Computed properties of Fr3Cs2HBr4 (C2/m)

Fr3Cs2HBr4 was built from Fr5HF4 (I4/m; itself a constructed crystal) by replacing F by Br, then replacing 40% of the Fr by Cs in an ordered pattern.

r2SCAN: meta-GGA DFT (our DFT code), gave the structure
HSE06: hybrid DFT (VASP), at the r2SCAN geometry
PBEsol: plane-wave DFT (our DFT code), relaxed for itself
AM05: plane-wave DFT (VASP), at the r2SCAN geometry

Computing times, on virtual CPUs of a shared AMD EPYC server
Method | k-points | One run
r2SCAN (our DFT code) | 4×4×4 | 1.8 min on 1 CPU
PBEsol (our DFT code) | 4×4×4 | 71 s on 1 CPU
AM05 (VASP) | 4×4×4 | not given
HSE06 (VASP) | 2×2×2 | not given
One run is the wall time to compute the 10-atom cell from scratch, at fixed geometry with those k-points, plus any analysis of its bands, orbitals and charges, which differs between methods.

The formation energy's elemental references include the Br2 molecule.

The crystal is monoclinic (C2/m). Its primitive cell in fractional coordinates:
a, b, c = 8.908, 8.908, 8.878 Å; α, β, γ = 99.52°, 99.9°, 131.59°
H 0.5 0.5 0
Br 0.0964 0.6997 0.7961
Br 0.9036 0.3003 0.2039
Br 0.306 0.0909 0.3969
Br 0.694 0.9091 0.6031
Fr 0 0 0
Fr 0.2206 0.4061 0.6267
Fr 0.7794 0.5939 0.3733
Cs 0.5942 0.2177 0.8119
Cs 0.4058 0.7823 0.1881

Cs has 5 Br at 3.60 to 3.73 and 1 H at 3.42 Å.

Property | Method and value
Band gap (eV) | r2SCAN gives 3.16, HSE06 gives 3.68, PBEsol gives 2.73, AM05 gives 2.78
Formation energy (eV/atom) | r2SCAN gives −1.686, PBEsol gives −1.494
Volume per atom (Å³) | r2SCAN gives 48.03, PBEsol gives 45.49
Bulk modulus (GPa) | PBEsol gives 11
Harmonic-mean electron mass (m_e) | r2SCAN gives 0.593, PBEsol gives 0.587, AM05 gives 0.608
Mean electronic permittivity | r2SCAN gives 2.57, PBEsol gives 2.83
Shear modulus (GPa) | PBEsol gives 6

In r2SCAN the gap is indirect; the valence edge is mainly H s.

At 0 K, r2SCAN finds a vibration that is very soft or unstable.